Relaxed structures: Fm-3m Ag(100) on P63mc MoN(10-10)

4 cells of Ag(100) on 1 of MoN(10-10), with [01-1] along [0001]; the film is strained by −0.7% and −2.4% in the plane and +2.1% along its normal. The learned potential PET-MAD placed the film on the substrate, for up to three pairs of terminations. DFT then relaxed up to 6 Å on each side of the interface, with the rest of the substrate held and the rest of the film rigid, and the same atoms of each slab alone.

The slab of P63mc MoN(10-10) alone (24 Mo and 24 N atoms), relaxed in r2SCAN+rVV10:
48
Lattice="5.6371 0 0 0 5.7333 0 0 0 26.88" pbc="T T F"
N 4.214 1.425 6.61
N 4.211 4.296 6.611
Mo 5.54 2.867 7.345
Mo 2.943 5.731 7.312
Mo 2.887 2.859 7.396
Mo 5.578 5.729 7.397
N 1.404 1.426 7.826
N 1.407 4.297 7.824
N 4.276 2.859 8.927
N 4.151 5.726 8.913
Mo 0.027 1.347 9.649
Mo 0.027 4.372 9.647
Mo 2.785 1.515 9.707
Mo 2.787 4.21 9.709
N 1.301 2.862 10.519
N 1.45 5.728 10.521
N 4.258 1.433 11.337
N 4.256 4.3 11.336
Mo 2.828 2.867 12.059
Mo 2.793 0 12.192
Mo 5.612 0 12.192
Mo 0.01 2.867 12.326
N 1.456 1.432 13.019
N 1.456 4.301 13.019
N 4.275 0 13.846
N 4.097 2.867 13.847
Mo 0.01 1.549 14.608
Mo 0.01 4.184 14.608
Mo 2.828 1.318 14.742
Mo 2.828 4.416 14.742
N 1.286 0 15.514
N 1.46 2.866 15.527
N 4.259 1.442 16.329
N 4.267 4.292 16.329
Mo 2.835 5.727 17.134
Mo 5.617 0.006 17.243
Mo 2.817 2.873 17.182
Mo 5.609 2.861 17.203
N 1.416 1.432 17.922
N 1.407 4.303 17.921
N 4.158 0.001 19.013
N 4.288 2.867 19.026
Mo 0.07 1.35 19.469
Mo 2.724 1.535 19.501
Mo 2.726 4.2 19.499
Mo 0.071 4.386 19.471
N 1.456 0.001 20.257
N 1.358 2.867 20.264

The strained slab of Fm-3m Ag(100) alone (24 Ag atoms), relaxed in r2SCAN+rVV10:
24
Lattice="5.6371 0 0 0 5.7333 0 0 0 24" pbc="T T F"
Ag 1.406 0.138 6.813
Ag 4.224 0.138 6.813
Ag 1.406 3.004 6.813
Ag 4.224 3.004 6.813
Ag 2.816 1.57 8.867
Ag 5.634 1.57 8.867
Ag 2.816 4.436 8.867
Ag 5.634 4.436 8.867
Ag 1.408 0.137 10.957
Ag 4.226 0.137 10.957
Ag 1.408 3.003 10.957
Ag 4.226 3.003 10.957
Ag 2.818 1.57 13.043
Ag 5.636 1.57 13.043
Ag 2.818 4.437 13.043
Ag 5.636 4.437 13.043
Ag 1.404 0.135 15.133
Ag 4.222 0.135 15.133
Ag 1.404 3.001 15.133
Ag 4.222 3.001 15.133
Ag 2.812 1.569 17.187
Ag 5.631 1.569 17.187
Ag 2.812 4.436 17.187
Ag 5.631 4.436 17.187

The interface (24 Ag, 24 Mo and 24 N atoms), relaxed in r2SCAN+rVV10:
72
Lattice="5.6371 0 0 0 5.7333 0 0 0 40.32" pbc="T T F"
N 4.26 2.861 7.172
N 4.222 5.728 7.161
Mo 5.546 1.385 7.913
Mo 2.896 1.468 7.926
Mo 2.896 4.26 7.925
Mo 5.545 4.346 7.912
N 1.39 2.864 8.389
N 1.437 5.729 8.394
N 4.235 1.429 9.476
N 4.244 4.292 9.475
Mo 0.046 0.001 10.207
Mo 2.782 2.87 10.173
Mo 2.799 5.723 10.21
Mo 0.021 2.856 10.289
N 1.449 1.425 11.08
N 1.438 4.301 11.08
N 4.111 2.866 11.902
N 4.286 5.732 11.89
Mo 0.01 1.549 12.685
Mo 0.01 4.184 12.685
Mo 2.828 1.318 12.818
Mo 2.828 4.416 12.818
N 1.278 0 13.579
N 1.456 2.867 13.581
N 4.275 1.435 14.407
N 4.275 4.299 14.407
Mo 2.828 0 15.1
Mo 2.793 2.867 15.234
Mo 5.612 2.867 15.234
Mo 0.01 0 15.368
N 1.468 1.436 16.061
N 1.441 4.291 16.06
N 4.268 2.86 16.883
N 4.107 5.716 16.888
Mo 5.636 1.319 17.664
Mo 0.018 4.369 17.72
Mo 2.839 1.505 17.816
Mo 2.843 4.191 17.78
N 1.309 2.838 18.499
N 1.474 5.724 18.479
N 4.34 1.477 19.392
N 4.181 4.333 19.403
Mo 2.802 0.171 20.1
Mo 2.812 2.799 20.076
Mo 0.038 5.635 20.105
Mo 0.037 3.068 20.202
N 1.341 1.457 20.792
N 1.547 4.333 20.801
Ag 4.249 1.656 22.57
Ag 4.198 4.524 22.595
Ag 1.432 1.653 22.95
Ag 1.366 4.516 22.955
Ag 2.852 0.215 24.87
Ag 5.603 0.221 24.88
Ag 2.849 3.085 24.877
Ag 5.601 3.077 24.88
Ag 1.411 1.652 26.935
Ag 1.409 4.52 26.934
Ag 4.226 1.651 26.952
Ag 4.226 4.519 26.952
Ag 0 0.219 29.015
Ag 2.818 0.219 29.015
Ag 0 3.086 29.015
Ag 2.818 3.086 29.015
Ag 1.404 1.651 31.106
Ag 4.223 1.651 31.106
Ag 1.404 4.517 31.106
Ag 4.223 4.517 31.106
Ag 2.813 0.219 33.16
Ag 5.631 0.219 33.16
Ag 2.813 3.086 33.16
Ag 5.631 3.086 33.16

The slab of P63mc MoN(10-10) alone (24 Mo and 24 N atoms), relaxed in r2SCAN+rVV10:
48
Lattice="5.6371 0 0 0 5.7333 0 0 0 26.88" pbc="T T F"
N 4.26 2.861 6.621
N 4.222 5.728 6.61
Mo 5.546 1.385 7.362
Mo 2.896 1.468 7.374
Mo 2.896 4.26 7.374
Mo 5.545 4.346 7.361
N 1.39 2.864 7.838
N 1.437 5.729 7.843
N 4.235 1.429 8.925
N 4.244 4.292 8.924
Mo 2.782 2.87 9.622
Mo 0.046 0.001 9.656
Mo 0.021 2.856 9.738
Mo 2.799 5.723 9.659
N 1.449 1.425 10.528
N 1.438 4.301 10.529
N 4.286 5.732 11.338
N 4.111 2.866 11.351
Mo 0.01 1.549 12.133
Mo 0.01 4.184 12.133
Mo 2.828 1.318 12.267
Mo 2.828 4.416 12.267
N 1.278 0 13.028
N 1.456 2.867 13.029
N 4.275 1.435 13.856
N 4.275 4.299 13.856
Mo 2.828 0 14.549
Mo 2.793 2.867 14.683
Mo 5.612 2.867 14.683
Mo 0.01 0 14.816
N 1.461 1.433 15.534
N 1.445 4.29 15.529
N 4.249 2.847 16.329
N 4.14 5.712 16.337
Mo 5.634 1.37 17.161
Mo 2.849 1.453 17.233
Mo 2.853 4.241 17.236
Mo 0.011 4.303 17.157
N 1.372 2.84 17.94
N 1.445 5.71 17.925
N 4.295 1.438 19.043
N 4.178 4.303 19.038
Mo 2.744 0.075 19.487
Mo 2.758 2.798 19.478
Mo 0.107 2.98 19.531
Mo 0.092 5.664 19.495
N 1.362 1.434 20.265
N 1.469 4.297 20.278
